Relaxed structures: Fm-3m AgCl(110) on Im-3 IrP3(110)

2 cells of AgCl(110) on 1 of IrP3(110), with [1-12] along [1-1-1]; the film is strained by +3.1% and +3.1% in the plane and −4.4% along its normal. The learned potential PET-MAD placed the film on the substrate, for up to three pairs of terminations. DFT then relaxed up to 6 Å on each side of the interface, with the rest of the substrate held and the rest of the film rigid, and the same atoms of each slab alone.

The interface (24 Ag, 24 Cl, 16 Ir and 48 P atoms), relaxed in r2SCAN+rVV10:
112
Lattice="6.9451 0 0 -2.315 6.5479 0 0 0 57.6" pbc="T T F"
Ir 3.526 0.059 6.511
P 2.428 1.898 7.05
P 4.025 3.401 7.123
P 0.107 4.897 7.442
P 4.697 0.246 8.327
P 5.781 2.177 8.319
Ir 1.156 1.664 9.037
P -1.263 5.834 8.98
P 1.376 3.976 9.115
Ir 3.528 4.891 9.077
P 3.256 1.212 9.933
P 4.554 3.036 9.985
P 0.049 4.879 10.674
P 0.033 1.418 11.103
P 3.316 6.042 11.104
Ir 3.473 0 11.914
Ir -1.157 3.274 11.914
P 1.318 0.499 12.703
P 4.599 5.139 12.703
P 4.599 1.659 13.135
P 0.031 3.523 13.923
P 1.318 5.344 13.923
Ir 1.157 1.637 14.749
P 3.312 2.569 14.712
Ir 3.473 4.911 14.749
P 5.949 0.705 14.787
P -1.318 4.478 15.576
P -0.031 6.298 15.576
P 4.661 1.615 16.364
P 0.997 2.775 16.796
P 2.346 4.683 16.796
Ir 3.473 0 17.585
Ir -1.157 3.274 17.585
P 2.284 1.865 18.373
P 3.633 3.773 18.373
P -0.031 4.933 18.805
P 4.661 0.249 19.594
P 5.949 2.07 19.594
Ir 1.157 1.637 20.42
Ir 3.473 4.911 20.42
P -1.318 5.843 20.382
P 1.318 3.979 20.458
P 3.312 1.204 21.246
P 4.599 3.025 21.246
P 0.031 4.889 22.035
P 0.031 1.409 22.467
P 3.312 6.049 22.467
Ir 1.153 6.544 23.239
Ir 5.786 3.264 23.258
P 1.319 0.499 24.078
P 4.602 5.142 24.064
P 4.576 1.666 24.49
P 1.325 5.295 25.179
P 0.028 3.462 25.262
P 3.297 2.61 26.065
Ir 3.431 4.949 26.091
P 5.899 0.754 26.19
Ir 1.157 1.643 26.153
P -1.328 4.474 26.904
P 0.132 6.164 26.887
P 4.563 1.734 27.727
P 1.899 4.914 27.978
P 0.917 2.866 28.186
Ir 5.724 3.356 28.821
Ag 2.703 2.356 29.801
Ag 2.656 5.393 30.148
Cl -0.729 5.297 30.306
Cl 5.093 2.157 30.882
Ag 3.268 0.246 32.114
Cl 1.427 2.091 32.209
Cl 3.234 5.478 32.503
Ag -0.746 3.719 32.66
Ag -0.148 0.724 34.107
Cl 4.529 2.184 34.294
Ag 2.21 3.749 34.255
Cl -0.23 5.609 34.271
Ag 3.302 0.621 36.103
Cl 0.987 2.258 36.103
Ag -1.328 3.895 36.103
Cl 3.302 5.532 36.103
Ag -0.17 0.621 37.963
Cl 4.46 2.258 37.963
Ag 2.145 3.895 37.963
Cl -0.17 5.532 37.963
Ag 3.302 0.621 39.823
Cl 0.987 2.258 39.823
Ag -1.328 3.895 39.823
Cl 3.302 5.532 39.823
Ag -0.17 0.621 41.683
Cl 4.46 2.258 41.683
Ag 2.145 3.895 41.683
Cl -0.17 5.532 41.683
Ag 3.302 0.621 43.542
Cl 0.987 2.258 43.542
Ag -1.328 3.895 43.542
Cl 3.302 5.532 43.542
Ag -0.17 0.621 45.402
Cl 4.46 2.258 45.402
Ag 2.145 3.895 45.402
Cl -0.17 5.532 45.402
Ag 3.292 0.621 47.216
Ag -1.338 3.895 47.216
Cl 0.987 2.261 47.295
Cl 3.302 5.535 47.295
Cl 4.463 2.25 49.091
Cl -0.167 5.524 49.091
Ag -0.161 0.619 49.307
Ag 2.154 3.893 49.307
Ag 3.328 0.596 50.755
Ag -1.302 3.869 50.755
Cl 1.007 2.251 51.09
Cl 3.322 5.525 51.09

The strained slab of Fm-3m AgCl(110) alone (24 Ag and 24 Cl atoms), relaxed in r2SCAN+rVV10:
48
Lattice="6.9451 0 0 -2.315 6.5479 0 0 0 34.56" pbc="T T F"
Cl 5.101 2.492 6.697
Cl -0.255 6.253 7.269
Ag -0.173 0.821 7.446
Ag 3.091 2.792 8.016
Ag -1.152 4.185 8.702
Cl 3.411 5.464 9.104
Ag 3.487 0.33 9.28
Cl 0.963 2.656 9.266
Ag -0.13 0.68 10.929
Cl 4.501 2.155 10.916
Cl -0.315 5.559 11.102
Ag 2.242 3.946 11.151
Ag 3.284 0.626 12.907
Cl 0.969 2.263 12.907
Ag -1.346 3.9 12.907
Cl 3.284 5.537 12.907
Ag -0.189 0.626 14.767
Cl 4.441 2.263 14.767
Ag 2.126 3.9 14.767
Cl -0.189 5.537 14.767
Ag 3.284 0.626 16.626
Cl 0.969 2.263 16.626
Ag -1.346 3.9 16.626
Cl 3.284 5.537 16.626
Ag -0.189 0.626 18.486
Cl 4.441 2.263 18.486
Ag 2.126 3.9 18.486
Cl -0.189 5.537 18.486
Ag 3.284 0.626 20.346
Cl 0.969 2.263 20.346
Ag -1.346 3.9 20.346
Cl 3.284 5.537 20.346
Ag -0.189 0.626 22.205
Cl 4.441 2.263 22.205
Ag 2.126 3.9 22.205
Cl -0.189 5.537 22.205
Ag 3.274 0.627 24.02
Ag -1.356 3.901 24.02
Cl 0.969 2.267 24.099
Cl 3.284 5.541 24.099
Cl 4.444 2.256 25.895
Cl -0.186 5.53 25.895
Ag -0.179 0.625 26.11
Ag 2.136 3.899 26.11
Ag 3.309 0.601 27.558
Ag -1.321 3.875 27.558
Cl 0.989 2.257 27.893
Cl 3.304 5.531 27.893
